Relaxed surfaces of NaBeN (P4/nmm)

Miller indices refer to the conventional cell with roughly a = 3.2 Å, c = 5.5 Å. A slab's termination, or an adsorbate's site, needn't be the most stable one. Unless it was free, the lattice is the bulk crystal's, which may come from another functional.

A (001) slab (6 Be, 6 N and 6 Na atoms), relaxed in r2SCAN with the first 6 atoms held:
18
Lattice="3.1134 0 0 0 3.1134 0 0 0 30.5796" pbc="T T F"
Na 2.335 2.335 13.274
N 0.778 0.778 14.403
Be 2.335 0.778 15.29
Be 0.778 2.335 15.29
N 2.335 2.335 16.176
Na 0.778 0.778 17.306
Na 2.335 2.335 7.338
N 0.778 0.778 8.562
Be 2.335 0.778 9.422
Be 0.778 2.335 9.422
N 2.335 2.335 10.322
Na 0.778 0.778 11.441
Na 2.335 2.335 19.139
N 0.778 0.778 20.258
Be 2.335 0.778 21.158
Be 0.778 2.335 21.158
N 2.335 2.335 22.018
Na 0.778 0.778 23.241
